Relaxed structures: Pm-3m SrHg(110) on P213 RhSi(110)

3 cells of SrHg(110) on 2 of RhSi(110), with [1-11] along [1-10]; the film is strained by −3.3% and −3.3% in the plane and +2.3% along its normal. The learned potential PET-MAD placed the film on the substrate, for up to three pairs of terminations. DFT then relaxed up to 6 Å on each side of the interface, with the rest of the substrate held and the rest of the film rigid, and the same atoms of each slab alone.

The interface (15 Hg, 32 Rh, 32 Si and 15 Sr atoms), relaxed in r2SCAN+rVV10:
94
Lattice="0 6.6151 0 -9.3552 0 0 0 0 40.32" pbc="T T F"
Si -6.548 6.529 7.101
Si -1.871 6.529 7.101
Rh -8.868 5.916 7.628
Rh -4.191 5.916 7.628
Si -7.543 3.903 7.713
Si -2.866 3.903 7.713
Rh -5.25 3.37 8.315
Rh -0.572 3.37 8.315
Rh -7.508 1.649 8.498
Rh -2.83 1.649 8.498
Si -5.118 1.096 9.035
Si -0.441 1.096 9.035
Rh -6.586 5.67 9.32
Rh -1.908 5.67 9.32
Si -8.957 4.977 9.839
Si -4.28 4.977 9.839
Si -6.609 3.285 10.256
Si -1.932 3.285 10.256
Si -7.472 0.624 10.869
Si -2.795 0.624 10.869
Rh -8.886 2.641 10.877
Rh -4.209 2.641 10.877
Rh -5.139 6.609 11.526
Rh -0.461 6.609 11.526
Rh -7.48 4.952 11.899
Rh -2.802 4.952 11.899
Rh -6.564 2.294 12.503
Rh -1.886 2.294 12.503
Si -5.108 4.352 12.503
Si -0.43 4.352 12.503
Si -8.925 1.654 13.112
Si -4.247 1.654 13.112
Si -6.586 0 13.548
Si -1.908 0 13.548
Si -7.447 3.916 14.157
Si -2.769 3.916 14.157
Rh -8.902 5.975 14.157
Rh -4.225 5.975 14.157
Rh -5.15 3.318 14.779
Rh -0.461 3.307 14.778
Rh -7.478 1.659 15.163
Rh -2.811 1.655 15.164
Si -0.451 1.036 15.79
Si -5.134 1.053 15.804
Rh -6.535 5.642 15.831
Rh -1.861 5.628 15.782
Si -8.924 4.966 16.404
Si -4.273 4.978 16.375
Si -6.613 3.319 16.849
Si -1.911 3.25 16.83
Rh -8.915 2.603 17.39
Rh -4.248 2.605 17.412
Si -7.413 0.575 17.607
Si -2.77 0.581 17.607
Rh -0.51 6.586 18.133
Rh -5.125 0.029 18.241
Rh -2.923 4.87 18.279
Rh -7.571 4.927 18.409
Si -0.522 4.362 18.9
Rh -6.546 2.365 19.098
Rh -1.8 2.351 19.14
Si -5.187 4.406 19.064
Si -8.873 1.508 19.582
Si -4.162 1.793 19.634
Sr -2.691 5.784 21.085
Sr -6.245 0.226 21.258
Sr -8.798 3.586 21.72
Hg -5.574 3.675 21.747
Hg -2.672 2.383 21.937
Hg -9.241 0.291 22.08
Hg -4.295 0.325 24.299
Hg -1.247 4.843 24.313
Hg -7.243 2.306 24.394
Sr -4.237 3.623 24.602
Sr -1.155 1.489 24.698
Sr -7.398 5.67 24.67
Hg -8.935 0.267 27.403
Sr -5.817 1.37 27.403
Hg -2.698 2.472 27.403
Sr -8.935 3.575 27.403
Hg -5.817 4.678 27.403
Sr -2.698 5.78 27.403
Sr -1.137 1.372 30.193
Sr -4.256 3.577 30.193
Sr -7.374 5.782 30.193
Hg -4.256 0.27 30.378
Hg -7.374 2.475 30.378
Hg -1.138 4.68 30.378
Hg -8.933 0.271 32.911
Hg -2.696 2.476 32.911
Hg -5.815 4.681 32.911
Sr -5.814 1.375 33.218
Sr -8.932 3.58 33.218
Sr -2.695 5.785 33.218

The strained slab of Pm-3m SrHg(110) alone (15 Hg and 15 Sr atoms), relaxed in r2SCAN+rVV10:
30
Lattice="0 6.6151 0 -9.3552 0 0 0 0 25.6" pbc="T T F"
Sr -5.834 1.363 6.989
Sr -8.955 3.564 6.982
Sr -2.717 5.772 6.987
Hg -8.952 0.256 7.358
Hg -2.716 2.465 7.359
Hg -5.837 4.67 7.358
Hg -1.158 4.666 9.849
Hg -4.276 0.256 9.855
Hg -7.395 2.461 9.851
Sr -1.158 1.358 10.03
Sr -4.277 3.563 10.031
Sr -7.395 5.768 10.031
Hg -8.954 0.253 12.802
Sr -5.836 1.355 12.802
Hg -2.717 2.458 12.802
Sr -8.954 3.561 12.802
Hg -5.836 4.663 12.802
Sr -2.717 5.766 12.802
Sr -1.156 1.357 15.592
Sr -4.275 3.562 15.592
Sr -7.393 5.767 15.592
Hg -4.275 0.256 15.777
Hg -7.393 2.461 15.777
Hg -1.157 4.666 15.777
Hg -8.952 0.256 18.311
Hg -2.715 2.461 18.311
Hg -5.834 4.666 18.311
Sr -5.832 1.36 18.618
Sr -8.951 3.565 18.618
Sr -2.714 5.77 18.618
